Relaxed point defects in MgIn2SnAs4 (I-42m)

Each is one defect in a periodic cell, named by the atoms that it adds and removes. Nearby atoms may have rearranged, and its site needn't be the most stable one. Unless it was free, the lattice is the bulk crystal's, which may come from another functional.

One As vacancy (As23In12Mg6Sn6, charge +3), relaxed in r2SCAN+rVV10:
47
Lattice="3.0373 -9.112 -6.0099 3.0373 9.112 -6.0099 9.112 -3.0373 6.0099" pbc="T T T"
In 6.09 -3.044 -9.107
In 9.392 -0.356 -8.661
In 5.736 3.312 -8.707
As 4.522 -4.551 -7.561
As 4.507 1.443 -7.474
As 7.518 -1.589 -7.432
Sn 6.367 -5.805 -6.347
Mg 3.082 -2.998 -6.058
Sn 6.095 0.035 -5.959
Sn 12.143 -0.009 -5.958
Mg 9.098 3.032 -5.992
Sn 6.08 6.075 -5.974
Mg 9.092 -3.075 -5.95
As 4.536 -1.498 -4.563
As 13.629 -4.553 -4.501
As 10.597 -1.515 -4.521
As 7.637 1.522 -4.51
As 4.568 4.518 -4.55
As 7.548 -4.605 -4.447
In 2.998 0.019 -3.084
In 9.177 -6.147 -3.036
In 12.066 -3.062 -3.019
In 6.026 -2.965 -3.022
In 9.13 0.004 -2.966
In 6.154 3.08 -3.028
As 4.588 1.475 -1.556
As 10.637 -10.571 -1.475
As 10.604 -4.592 -1.483
As 4.59 -4.533 -1.46
As 1.582 -1.501 -1.476
As 7.577 -1.515 -1.489
As 10.673 1.532 -1.487
As 7.616 -7.56 -1.444
As 7.596 4.599 -1.449
Mg 11.921 5.849 -0.224
Sn 9.071 -3.068 -0.037
Mg 6.113 0.028 -0.027
Mg 12.128 -0.008 -0.007
Sn 9.128 3.032 -0.033
As 10.656 -7.536 1.426
As 4.601 -1.492 1.445
As 10.608 -1.54 1.406
As 7.622 1.499 1.432
As 7.575 -4.562 1.474
In 9.122 -0.046 2.926
In 9.117 -6.029 3.003
In 6.105 -3.038 3.014

One As vacancy (As23In12Mg6Sn6, charge -3), relaxed in r2SCAN+rVV10:
47
Lattice="3.0373 -9.112 -6.0099 3.0373 9.112 -6.0099 9.112 -3.0373 6.0099" pbc="T T T"
In 6.152 2.374 -9.413
In 6.092 -2.955 -8.982
As 4.636 -4.534 -7.474
As 7.675 -1.419 -7.524
As 4.54 1.509 -7.406
Mg 9.031 -3.062 -6.006
Sn 6.056 -0.065 -5.986
Mg 3.038 3.061 -5.978
Sn 5.785 -6.513 -5.94
Mg 3.267 -8.656 -5.719
As 7.463 -4.717 -4.676
As 13.764 -4.411 -4.571
As 7.625 1.519 -4.566
As 4.539 -1.602 -4.505
As 10.64 -1.557 -4.529
As 4.564 4.601 -4.538
In 5.796 -8.642 -3.228
In 9.032 -6.07 -3.04
In 6.059 -3.218 -3.026
In 3.088 -0.008 -2.979
In 9.12 -0.008 -3.017
In 6.107 3.057 -3.039
In 12.16 -3.058 -2.942
As 4.45 -4.799 -1.655
As 7.619 -7.657 -1.485
As 10.618 -4.621 -1.466
As 7.573 -1.582 -1.518
As 4.631 1.535 -1.517
As 10.646 1.55 -1.475
As 7.609 4.621 -1.492
As 10.71 -10.593 -1.433
As 1.504 -1.366 -1.316
Mg 6.107 -6.075 -0.086
Sn 3.11 -3.094 -0.088
Mg 12.126 -6.176 0.017
Sn 9.128 -3.043 0.001
Mg 6.068 -0.032 -0.04
Sn 9.155 3.119 0.006
Sn 9.178 -9.044 0.072
As 7.59 1.553 1.43
As 7.56 -4.535 1.482
As 10.631 -1.503 1.506
As 4.446 -1.439 1.465
As 10.71 -7.633 1.673
In 6.068 -2.899 2.993
In 9.128 0.107 3.026
In 9.163 -5.964 3.07

One As vacancy (As23In12Mg6Sn6, charge +1), relaxed in r2SCAN+rVV10:
47
Lattice="3.0373 -9.112 -6.0099 3.0373 9.112 -6.0099 9.112 -3.0373 6.0099" pbc="T T T"
In 6.075 -3.154 -8.949
In 5.856 3.268 -8.874
As 7.573 -1.463 -7.555
As 4.549 1.495 -7.522
As 4.604 -4.666 -7.374
Mg 9.058 -3.056 -6.058
Mg 3.102 -3.009 -6.104
Sn 12.111 -0.014 -6.052
Sn 6.102 0.033 -5.988
Mg 9.078 3.021 -6.006
Sn 6.063 6.056 -6.001
Sn 5.811 -6.414 -5.719
As 7.501 -4.63 -4.654
As 4.566 -1.513 -4.557
As 10.591 -1.525 -4.574
As 13.712 -4.594 -4.469
As 7.582 1.557 -4.48
As 4.568 4.518 -4.522
In 9.121 -5.991 -3.101
In 6.145 -3.033 -3.082
In 12.123 -3.042 -3.062
In 6.226 -9.191 -2.968
In 3.113 0.041 -3.006
In 9.126 0.012 -3.01
In 6.031 3.028 -2.912
As 10.66 -10.598 -1.488
As 7.609 -7.511 -1.523
As 4.602 -4.529 -1.509
As 10.642 -4.55 -1.509
As 1.57 -1.492 -1.486
As 7.615 -1.522 -1.5
As 10.666 1.523 -1.491
As 7.612 4.577 -1.468
As 4.509 1.532 -1.378
Mg 6.13 0.032 -0.065
Mg 12.068 5.973 -0.077
Sn 9.144 -3.021 -0.016
Mg 12.148 -0.005 -0.009
Sn 9.143 3.045 -0.01
As 10.617 -7.527 1.369
As 7.594 -4.552 1.436
As 4.617 -1.518 1.408
As 10.653 -1.514 1.485
As 7.617 1.53 1.466
In 9.108 -6.03 3.007
In 6.107 -3.05 3.013
In 9.161 0.052 3.005

One As vacancy (As23In12Mg6Sn6, charge -1), loosely relaxed in r2SCAN+rVV10:
47
Lattice="3.0373 -9.112 -6.0099 3.0373 9.112 -6.0099 9.112 -3.0373 6.0099" pbc="T T T"
In 6.093 -2.991 -9.038
In 8.708 0.331 -8.967
In 6.382 2.618 -8.96
As 4.581 -4.513 -7.55
As 7.595 -1.527 -7.435
As 4.541 1.487 -7.416
Sn 5.711 -6.456 -6.105
Mg 9.026 -3.151 -5.965
Sn 12.138 -0.013 -5.978
Mg 3.047 3.068 -5.989
Mg 3.292 -8.823 -5.948
Sn 6.019 -0.081 -5.95
As 7.379 -4.772 -4.684
As 13.8 -4.401 -4.589
As 7.619 1.493 -4.567
As 4.501 -1.62 -4.518
As 10.597 -1.587 -4.521
As 4.589 4.594 -4.548
In 9.046 -6.062 -3.1
In 6.095 -3.15 -3.053
In 12.165 -3.071 -2.978
In 3.096 0.012 -3.027
In 9.1 -0.018 -2.998
In 6.123 3.047 -3.05
As 10.694 -10.556 -1.469
As 7.595 -7.585 -1.495
As 4.562 -4.586 -1.465
As 10.601 -4.618 -1.496
As 7.557 -1.561 -1.49
As 10.662 1.526 -1.497
As 4.607 1.55 -1.549
As 7.609 4.62 -1.508
As 1.553 -1.444 -1.434
Mg 12.112 -6.18 -0.027
Mg 6.129 -6.048 0.014
Sn 3.089 -2.985 0.013
Sn 9.127 -3.04 -0.009
Mg 6.043 0.02 -0.045
Sn 9.201 3.146 -0.05
As 7.615 1.597 1.366
As 7.616 -4.529 1.537
As 10.635 -1.498 1.477
As 10.788 -7.793 1.577
As 4.407 -1.293 1.56
In 9.105 0.116 2.948
In 9.222 -6.094 3.024
In 6.056 -2.897 3.013

One As vacancy (As23In12Mg6Sn6, charge +2, atomic moments summing to 0.5 μB), relaxed in r2SCAN+rVV10:
47
Lattice="3.0373 -9.112 -6.0099 3.0373 9.112 -6.0099 9.112 -3.0373 6.0099" pbc="T T T"
In 6.089 -3.097 -9.049
In 9.388 -0.293 -8.736
In 5.768 3.301 -8.744
As 4.555 -4.572 -7.508
As 7.538 -1.546 -7.474
As 4.518 1.453 -7.481
Mg 3.084 -3.01 -6.091
Sn 5.988 -6.179 -6.024
Mg 9.072 -3.08 -5.999
Sn 6.098 0.025 -5.958
Sn 12.132 -0.015 -5.986
Mg 9.087 3.025 -5.991
Sn 6.077 6.077 -5.992
As 7.515 -4.632 -4.565
As 4.551 -1.527 -4.563
As 4.575 4.525 -4.551
As 13.68 -4.56 -4.497
As 10.588 -1.528 -4.542
As 7.605 1.538 -4.485
In 9.138 -6.059 -3.078
In 6.102 -3.014 -3.058
In 3.074 0.027 -3.057
In 12.093 -3.061 -3.041
In 9.13 0.008 -2.982
In 6.095 3.08 -2.973
As 10.649 -10.568 -1.488
As 7.624 -7.535 -1.466
As 10.615 -4.573 -1.495
As 4.601 -4.529 -1.476
As 1.586 -1.488 -1.488
As 7.593 -1.521 -1.494
As 4.561 1.513 -1.501
As 10.674 1.532 -1.489
As 7.613 4.603 -1.465
Mg 11.999 5.926 -0.17
Mg 6.118 0.047 -0.07
Sn 9.113 -3.035 -0.025
Mg 12.129 -0.009 -0.001
Sn 9.14 3.05 -0.029
As 10.644 -7.537 1.413
As 4.623 -1.496 1.418
As 7.61 1.53 1.43
As 7.591 -4.557 1.453
As 10.625 -1.523 1.459
In 9.119 -6.023 3.006
In 6.121 -3.035 3.003
In 9.129 0.032 2.954

One As vacancy (As23In12Mg6Sn6, charge -2, atomic moments summing to 0.5 μB), loosely relaxed in r2SCAN+rVV10:
47
Lattice="3.0373 -9.112 -6.0099 3.0373 9.112 -6.0099 9.112 -3.0373 6.0099" pbc="T T T"
In 6.217 2.496 -9.257
In 6.085 -2.977 -9.01
As 4.61 -4.532 -7.51
As 7.625 -1.49 -7.466
As 4.531 1.505 -7.407
Sn 5.788 -6.469 -6.037
Mg 9.04 -3.101 -5.978
Sn 6.037 -0.061 -5.97
Mg 3.034 3.063 -5.974
Mg 3.331 -8.669 -5.715
As 7.437 -4.736 -4.676
As 13.787 -4.4 -4.575
As 7.631 1.509 -4.573
As 4.524 -1.609 -4.513
As 10.62 -1.562 -4.524
As 4.574 4.595 -4.539
In 5.744 -8.82 -3.128
In 9.047 -6.068 -3.073
In 6.127 3.054 -3.051
In 6.073 -3.188 -3.038
In 12.163 -3.061 -2.957
In 3.094 -0.005 -2.993
In 9.112 -0.01 -3.005
As 4.465 -4.709 -1.604
As 7.571 -7.62 -1.532
As 10.613 -4.621 -1.483
As 7.572 -1.58 -1.507
As 4.643 1.537 -1.544
As 10.653 1.543 -1.478
As 7.612 4.619 -1.494
As 10.717 -10.579 -1.406
As 1.515 -1.373 -1.34
Mg 6.092 -6.053 -0.065
Sn 3.09 -3.052 -0.051
Sn 9.11 -9.067 0.031
Mg 12.126 -6.174 -0.01
Sn 9.132 -3.046 -0.002
Mg 6.076 -0.007 -0.048
Sn 9.18 3.136 -0.011
As 7.612 1.569 1.409
As 7.575 -4.535 1.496
As 10.631 -1.509 1.502
As 4.468 -1.409 1.492
As 10.695 -7.668 1.602
In 6.088 -2.908 3.025
In 9.114 0.094 3.003
In 9.174 -5.997 3.064

One As vacancy (As23In12Mg6Sn6, charge -4, atomic moments summing to 0.5 μB), relaxed in r2SCAN+rVV10:
47
Lattice="3.0373 -9.112 -6.0099 3.0373 9.112 -6.0099 9.112 -3.0373 6.0099" pbc="T T T"
In 6.073 -2.95 -8.983
As 4.625 -4.524 -7.468
As 7.664 -1.434 -7.512
As 4.58 1.551 -7.459
Mg 9.057 -3.049 -6.01
Sn 6.053 -0.045 -6.004
Mg 3.056 3.055 -5.991
Sn 5.733 -6.465 -5.838
Mg 3.371 -8.684 -5.637
As 7.507 -4.687 -4.672
As 13.766 -4.4 -4.582
As 7.611 1.537 -4.559
As 4.54 -1.585 -4.506
As 10.639 -1.542 -4.529
As 4.556 4.612 -4.534
In 3.221 -6.621 -3.458
In 5.713 -8.769 -3.394
In 9.01 -6.092 -3.023
In 6.076 -3.207 -3.031
In 3.084 -0.003 -2.957
In 9.119 0.007 -3.014
In 6.077 3.058 -3.01
In 12.174 -3.037 -2.949
As 4.444 -4.783 -1.684
As 7.51 -7.707 -1.582
As 10.617 -4.612 -1.478
As 7.571 -1.565 -1.512
As 4.589 1.557 -1.466
As 10.641 1.558 -1.462
As 7.626 4.609 -1.487
As 10.769 -10.635 -1.367
As 1.486 -1.352 -1.309
Mg 6.082 -6.089 -0.132
Sn 3.137 -3.068 -0.072
Sn 9.141 -9.032 0.013
Mg 12.113 -6.168 0.022
Sn 9.127 -3.045 -0.002
Mg 6.035 -0.045 -0.018
Sn 9.138 3.103 0.043
As 7.565 -4.575 1.445
As 4.515 -1.496 1.53
As 10.639 -1.505 1.498
As 7.573 1.518 1.459
As 10.652 -7.622 1.634
In 6.149 -2.942 3.02
In 9.168 -5.965 3.066
In 9.127 0.078 3.052

One Mg vacancy (As24In12Mg5Sn6, charge -2), relaxed in r2SCAN+rVV10:
47
Lattice="3.0373 -9.112 -6.0099 3.0373 9.112 -6.0099 9.112 -3.0373 6.0099" pbc="T T T"
In 6.015 -2.973 -9.1
As 4.558 -4.541 -7.521
As 7.587 -1.52 -7.512
As 4.552 1.526 -7.513
Sn 6.021 -6.108 -6.001
Mg 9.115 -3.039 -6.042
Sn 6.059 -0.006 -6.018
Mg 3.041 3.027 -6.007
As 4.38 -7.764 -4.79
As 13.848 -4.399 -4.762
As 7.589 -4.561 -4.558
As 4.523 -1.523 -4.51
As 10.633 -1.535 -4.54
As 7.598 1.519 -4.533
As 4.559 4.553 -4.53
In 5.987 -9.057 -3.114
In 3.094 -6.158 -3.117
In 12.241 -3.102 -3.1
In 9.104 -6.083 -3.01
In 6.074 -3.052 -3.008
In 9.133 -0.003 -3.006
In 6.079 3.046 -2.992
In 2.955 -0.065 -2.915
As 7.555 -7.602 -1.507
As 4.547 -4.595 -1.506
As 10.661 -4.556 -1.509
As 7.593 -1.516 -1.469
As 4.55 1.516 -1.478
As 10.644 1.523 -1.471
As 7.627 4.549 -1.469
As 10.788 -10.777 -1.234
As 1.371 -1.362 -1.226
Sn 9.13 -9.135 -0.044
Mg 6.092 -6.061 0.006
Mg 12.145 -6.099 -0.006
Sn 3.02 -3.021 -0.037
Sn 9.138 -3.044 0.004
Mg 6.061 0.005 0.013
Sn 9.166 3.06 0.056
As 10.612 -7.581 1.494
As 7.61 -4.558 1.508
As 4.571 -1.536 1.503
As 10.636 -1.513 1.508
As 7.607 1.498 1.498
In 9.195 -6.002 3.098
In 6.164 -2.965 3.088
In 9.042 -0.077 3.096

One Sn vacancy (As24In12Mg6Sn5, charge -4), relaxed in r2SCAN+rVV10:
47
Lattice="3.0373 -9.112 -6.0099 3.0373 9.112 -6.0099 9.112 -3.0373 6.0099" pbc="T T T"
Mg 6.07 0.001 -11.948
In 6.256 -2.963 -8.898
In 9.022 -0.157 -8.899
In 5.922 2.96 -8.886
As 4.578 -4.523 -7.472
As 7.396 -1.317 -7.26
As 4.75 1.325 -7.264
Mg 9.017 -2.961 -6.135
Mg 3.121 2.956 -6.133
Sn 6.073 -6.125 -6.006
Sn 12.122 0.01 -5.985
Sn 6.075 6.031 -6.003
Mg 3.134 -2.938 -5.913
Mg 9.011 2.933 -5.909
As 4.765 -1.32 -4.751
As 7.374 1.296 -4.777
As 4.549 -7.595 -4.453
As 7.579 -4.533 -4.546
As 10.59 -1.543 -4.543
As 4.536 4.517 -4.527
As 13.675 -4.549 -4.432
In 9.018 0.131 -3.157
In 5.907 -2.976 -3.12
In 3.128 -0.156 -3.126
In 6.217 2.939 -3.148
In 9.098 -6.049 -3.002
In 12.154 3.023 -2.982
In 9.1 6.061 -3.007
In 12.226 -2.857 -2.897
As 7.589 -1.525 -1.565
As 4.553 1.516 -1.552
As 10.641 -10.628 -1.467
As 7.566 -7.593 -1.484
As 4.57 -4.593 -1.478
As 10.664 -4.542 -1.483
As 10.614 1.489 -1.468
As 7.57 4.545 -1.463
As 1.515 -1.494 -1.448
Mg 6.083 0.002 -0.079
Sn 9.098 -3.017 -0.032
Sn 9.157 3.075 0.021
As 10.663 -7.569 1.463
As 7.582 -4.581 1.461
As 4.572 -1.495 1.456
As 10.663 -1.528 1.468
As 7.59 1.515 1.466
In 9.158 0.008 3.004

One Sn vacancy (As24In12Mg6Sn5, charge -3, atomic moments summing to 0.5 μB), relaxed in r2SCAN+rVV10:
47
Lattice="3.0373 -9.112 -6.0099 3.0373 9.112 -6.0099 9.112 -3.0373 6.0099" pbc="T T T"
Mg 6.073 0.007 -11.977
In 6.183 -2.958 -8.936
In 9.025 -0.096 -8.931
In 6 2.955 -8.924
As 4.562 -4.516 -7.475
As 7.325 -1.247 -7.307
As 4.806 1.267 -7.322
Mg 8.99 -2.921 -6.072
Mg 3.149 2.924 -6.056
Sn 6.096 -6.102 -6.042
Sn 12.132 0.011 -5.993
Sn 6.072 6.035 -6.004
Mg 3.127 -2.955 -5.884
Mg 9.028 2.944 -5.891
As 4.76 -1.323 -4.751
As 7.398 1.31 -4.759
As 4.57 -7.583 -4.508
As 13.663 -4.557 -4.491
As 7.567 -4.521 -4.543
As 10.599 -1.522 -4.522
As 4.553 4.525 -4.503
In 5.902 -2.969 -3.112
In 3.13 -0.163 -3.119
In 9.016 0.132 -3.122
In 6.224 2.939 -3.129
In 9.099 -6.047 -3.011
In 12.153 3.022 -2.969
In 9.103 6.063 -3
In 12.217 -2.938 -2.928
As 7.581 -1.531 -1.554
As 4.559 1.51 -1.559
As 10.645 -10.62 -1.477
As 7.57 -7.579 -1.478
As 4.58 -4.592 -1.463
As 10.659 -4.563 -1.469
As 10.642 1.462 -1.452
As 7.545 4.575 -1.455
As 1.52 -1.498 -1.449
Mg 6.066 -0.007 -0.068
Sn 9.095 -3.022 -0.031
Sn 9.128 3.051 0.005
As 10.656 -7.59 1.492
As 7.589 -4.578 1.474
As 4.556 -1.501 1.478
As 10.663 -1.547 1.474
As 7.577 1.507 1.463
In 9.158 0.014 2.993

One In vacancy (As24In11Mg6Sn6, charge -3), relaxed in r2SCAN+rVV10:
47
Lattice="3.0373 -9.112 -6.0099 3.0373 9.112 -6.0099 9.112 -3.0373 6.0099" pbc="T T T"
In 6.074 -3.049 -9.007
As 4.835 1.664 -7.732
As 7.597 -1.521 -7.474
As 4.565 -4.551 -7.427
Mg 3.171 2.949 -6.168
Sn 5.967 0.025 -6.073
Mg 9.118 -3.034 -6.011
Mg 3.125 -8.969 -5.859
Sn 6.029 -6.188 -5.935
As 10.663 -1.534 -4.552
As 7.606 1.51 -4.603
As 4.544 4.559 -4.58
As 7.596 -4.555 -4.549
As 13.67 -4.52 -4.514
As 4.566 -1.58 -4.517
As 4.39 -7.308 -4.27
In 5.957 -9.042 -3.096
In 6.087 3.031 -3.063
In 9.091 -6.073 -2.985
In 3.036 -0.047 -3.003
In 9.122 -0.001 -3.05
In 6.003 -3.163 -2.917
In 12.215 -2.952 -2.891
As 4.25 -4.721 -1.747
As 7.541 -7.601 -1.486
As 7.596 -1.539 -1.499
As 4.583 1.512 -1.501
As 10.668 1.519 -1.507
As 7.605 4.555 -1.486
As 10.635 -10.609 -1.421
As 10.674 -4.594 -1.441
As 1.463 -1.472 -1.418
Mg 5.933 -5.978 -0.177
Sn 3.11 -3.08 -0.094
Sn 9.119 -3.055 0.004
Mg 6.081 -0.019 -0.009
Sn 9.15 3.028 0
Sn 9.16 -8.977 0.073
Mg 12.051 -6.208 0.16
As 7.537 -4.576 1.44
As 10.682 -1.497 1.442
As 4.528 -1.496 1.482
As 7.6 1.507 1.488
As 10.766 -7.831 1.76
In 9.192 -6.091 2.912
In 6.095 -2.994 3.004
In 9.15 -0.008 3.033

One In vacancy (As24In11Mg6Sn6, charge -2, atomic moments summing to 0.5 μB), relaxed in r2SCAN+rVV10:
47
Lattice="3.0373 -9.112 -6.0099 3.0373 9.112 -6.0099 9.112 -3.0373 6.0099" pbc="T T T"
In 6.084 -3.047 -9.022
As 4.839 1.681 -7.771
As 7.589 -1.516 -7.473
As 4.583 -4.558 -7.446
Mg 3.18 2.937 -6.17
Sn 5.974 0.048 -6.084
Mg 9.111 -3.039 -6.008
Mg 3.094 -9.004 -5.874
Sn 6.04 -6.179 -5.943
Mg 3.015 -3.126 -5.9
As 7.6 1.52 -4.605
As 4.545 4.552 -4.584
As 7.591 -4.553 -4.541
As 13.658 -4.528 -4.509
As 10.652 -1.554 -4.532
As 4.584 -1.548 -4.518
As 4.399 -7.357 -4.308
In 5.985 -9.051 -3.054
In 9.11 -0.002 -3.053
In 6.077 3.029 -3.056
In 9.095 -6.076 -2.99
In 3.035 -0.036 -3.007
In 6.008 -3.151 -2.915
In 12.219 -2.968 -2.872
As 4.229 -4.709 -1.778
As 7.565 -7.592 -1.46
As 7.594 -1.537 -1.498
As 4.581 1.506 -1.498
As 10.637 1.498 -1.476
As 7.593 4.553 -1.485
As 10.649 -10.621 -1.44
As 10.654 -4.591 -1.437
As 1.488 -1.478 -1.414
Mg 5.921 -5.978 -0.174
Sn 3.118 -3.086 -0.071
Sn 9.117 -3.047 0.014
Mg 6.082 -0.014 -0.009
Sn 9.129 3.035 0.012
Sn 9.159 -9.043 0.08
As 7.543 -4.593 1.438
As 10.683 -1.493 1.441
As 4.541 -1.494 1.489
As 7.593 1.504 1.488
As 10.754 -7.731 1.696
In 9.142 -6.086 3.005
In 6.089 -3.011 3.014
In 9.154 -0.001 3.022

One interstitial As atom (As25In12Mg6Sn6, charge -1), loosely relaxed in r2SCAN+rVV10:
49
Lattice="3.0373 -9.112 -6.0099 3.0373 9.112 -6.0099 9.112 -3.0373 6.0099" pbc="T T T"
In 6.128 -3.02 -9.012
In 5.997 3.026 -8.962
As 4.638 -4.56 -7.493
As 7.615 -1.514 -7.46
As 4.457 1.639 -7.312
Mg 9.001 -3.166 -6.077
Mg 3.111 -3.036 -6.088
Sn 6.06 -6.127 -5.957
Mg 15.162 -3.011 -5.999
Sn 6.041 -0.005 -6.022
Sn 12.168 -0.05 -5.997
Mg 9.043 3.053 -5.874
As 10.678 -1.786 -4.729
As 4.514 -7.62 -4.463
As 7.559 -4.596 -4.472
As 4.557 -1.57 -4.51
As 7.554 1.474 -4.487
As 4.632 4.563 -4.469
As 13.706 -4.405 -4.364
As 10.453 -7.411 -4.23
In 9.144 -0.211 -3.285
In 6.11 -9.144 -3.012
In 6.045 -3.083 -2.963
In 12.122 -2.933 -2.867
In 3.066 -0.078 -2.938
In 6.076 2.955 -2.919
In 8.906 -6.019 -2.718
As 11.262 0.928 -2.235
As 10.682 -10.595 -1.503
As 7.622 -1.545 -1.537
As 7.565 4.599 -1.512
As 4.54 -4.6 -1.437
As 10.609 -4.524 -1.395
As 1.513 -1.534 -1.397
As 4.576 1.452 -1.383
As 7.454 -7.646 -1.295
As 9.579 1.022 -0.429
Sn 3.09 -3.027 0.045
Mg 6.361 0.138 -0.002
Sn 9.128 -2.978 0.053
Mg 12.027 0.169 0.175
Sn 8.932 3.314 0.312
As 10.743 -7.598 1.366
As 4.666 -1.426 1.413
As 7.583 -4.509 1.5
As 10.682 -1.553 1.597
In 9.235 -6 2.886
In 6.076 -2.971 3.021
In 9.132 0.095 2.965

One interstitial As atom (As25In12Mg6Sn6, charge -3), relaxed in r2SCAN+rVV10:
49
Lattice="3.0373 -9.112 -6.0099 3.0373 9.112 -6.0099 9.112 -3.0373 6.0099" pbc="T T T"
In 6.213 -2.931 -8.809
As 4.632 -4.575 -7.427
As 7.808 -1.464 -7.322
As 4.637 1.646 -7.33
Mg 3.089 -3.022 -6.062
Mg 9.226 -3.153 -5.957
Sn 6.066 -6.125 -5.936
Sn 6.161 0.03 -5.945
Mg 9.04 3.041 -5.874
Mg 3.064 8.957 -5.942
As 10.785 -1.622 -4.56
As 4.424 4.685 -4.589
As 4.588 -7.708 -4.46
As 7.658 -4.63 -4.506
As 4.588 -1.53 -4.526
As 7.562 1.542 -4.381
As 13.776 -4.524 -4.293
As 12.03 -6.275 -4.156
In 9.295 -6.123 -3.053
In 9.283 -0.063 -3.114
In 3.013 0.022 -3.056
In 5.963 3.24 -3.068
In 3.102 -6.084 -2.998
In 6.125 -3.092 -3.016
In 6.272 -9.053 -2.915
In 12.3 -2.952 -2.851
As 7.684 -1.541 -1.586
As 10.699 1.526 -1.613
As 4.484 1.611 -1.584
As 7.617 4.637 -1.602
As 1.532 -1.529 -1.533
As 10.817 -10.688 -1.368
As 4.583 -4.557 -1.445
As 10.659 -4.503 -1.437
As 7.617 -7.475 -1.28
Sn 8.345 2.271 -0.578
Mg 6.26 0.218 -0.357
Sn 9.2 -9.143 -0.03
Sn 3.073 -2.971 0.038
Sn 9.115 -3.016 0.007
Mg 12.071 0.096 -0.009
As 10.733 -7.599 1.441
As 4.72 -1.336 1.363
As 7.577 -4.491 1.489
As 10.621 -1.464 1.451
As 6.694 0.6 2.087
In 9.151 -6.078 2.899
In 9.114 0.125 2.927
In 6.14 -2.87 3.016

One interstitial As atom (As25In12Mg6Sn6, charge +2, atomic moments summing to 0.5 μB), loosely relaxed in r2SCAN+rVV10:
49
Lattice="3.0373 -9.112 -6.0099 3.0373 9.112 -6.0099 9.112 -3.0373 6.0099" pbc="T T T"
In 6.136 -2.95 -9.087
In 6.062 2.993 -9.053
As 7.635 -1.501 -7.511
As 4.569 1.501 -7.502
As 4.648 -4.321 -7.364
Mg 9.077 -3.007 -5.991
Sn 6.091 -0.003 -6.032
Sn 12.052 0.034 -5.995
Mg 3.096 3.032 -6.045
Mg 9.064 3.048 -6.014
Sn 6.076 -5.982 -5.945
As 4.525 -7.6 -4.615
As 13.653 -4.514 -4.571
As 4.562 4.575 -4.563
As 7.641 -4.528 -4.469
As 4.61 -1.529 -4.525
As 10.606 -1.548 -4.519
As 7.595 1.516 -4.541
In 6.029 2.995 -3.071
In 6.048 -9.049 -3.022
In 6.1 -3.019 -2.96
In 12.135 -3.04 -2.988
In 3.061 -0.059 -3.034
In 9.081 -0.02 -3.022
In 12.174 2.975 -3.035
In 9.091 -6.027 -2.89
In 8.933 5.704 -2.924
As 10.515 -10.604 -1.56
As 7.534 -7.557 -1.469
As 4.562 -4.597 -1.535
As 1.518 -1.543 -1.53
As 10.67 1.446 -1.524
As 4.411 1.625 -1.539
As 10.601 -4.48 -1.409
As 7.541 -1.431 -1.41
As 7.443 4.375 -1.32
Sn 3.042 -3.089 -0.091
Mg 5.923 0.205 -0.136
Sn 9.213 2.95 -0.02
Mg 12.081 -5.98 0.065
Sn 9.056 -2.954 0.065
As 10.642 -7.629 1.435
As 7.593 -4.619 1.479
As 4.552 -1.541 1.525
As 10.724 -1.512 1.474
As 7.622 1.525 1.611
As 7.097 -0.983 2.009
In 9.5 0.101 3.14
Mg 9.124 -3.067 5.908

One interstitial As atom (As25In12Mg6Sn6, charge -2, atomic moments summing to 0.5 μB), loosely relaxed in r2SCAN+rVV10:
49
Lattice="3.0373 -9.112 -6.0099 3.0373 9.112 -6.0099 9.112 -3.0373 6.0099" pbc="T T T"
In 6.264 -2.901 -8.815
As 4.697 -4.511 -7.364
As 7.84 -1.467 -7.304
As 4.66 1.641 -7.33
Mg 3.062 -3.024 -6.018
Sn 6.17 0.018 -5.95
Sn 6.041 6.109 -6.003
Sn 6.103 -6.131 -5.923
Mg 9.224 -3.186 -5.938
Mg 9.033 3.056 -5.905
As 4.431 4.651 -4.567
As 4.558 -7.688 -4.496
As 7.693 -4.669 -4.466
As 10.769 -1.641 -4.544
As 4.614 -1.548 -4.527
As 7.586 1.527 -4.404
As 13.877 -4.437 -4.308
As 12.127 -6.146 -4.113
In 9.26 -0.084 -3.105
In 3.032 -0.014 -3.055
In 5.989 3.188 -3.078
In 6.224 -9.069 -2.961
In 3.083 -6.077 -3.012
In 6.137 -3.115 -3.012
In 9.273 -6.147 -2.947
In 12.324 -2.941 -2.856
As 7.675 -1.56 -1.574
As 10.64 1.489 -1.567
As 4.486 1.594 -1.59
As 7.599 4.581 -1.575
As 10.743 -10.538 -1.506
As 4.556 -4.545 -1.453
As 1.498 -1.516 -1.533
As 10.68 -4.495 -1.424
As 7.582 -7.506 -1.315
Sn 8.327 2.257 -0.445
Mg 6.106 0.055 -0.35
Sn 9.151 -9.138 -0.005
Sn 9.113 -3.02 0.026
Mg 12.094 0.07 -0.023
As 4.619 -1.422 1.338
As 10.674 -7.592 1.469
As 7.561 -4.501 1.488
As 10.659 -1.484 1.451
As 6.897 0.683 1.975
In 9.087 -6.086 2.946
In 9.319 0.275 2.867
In 6.097 -2.911 3.007
Mg 9.082 -3.057 5.956
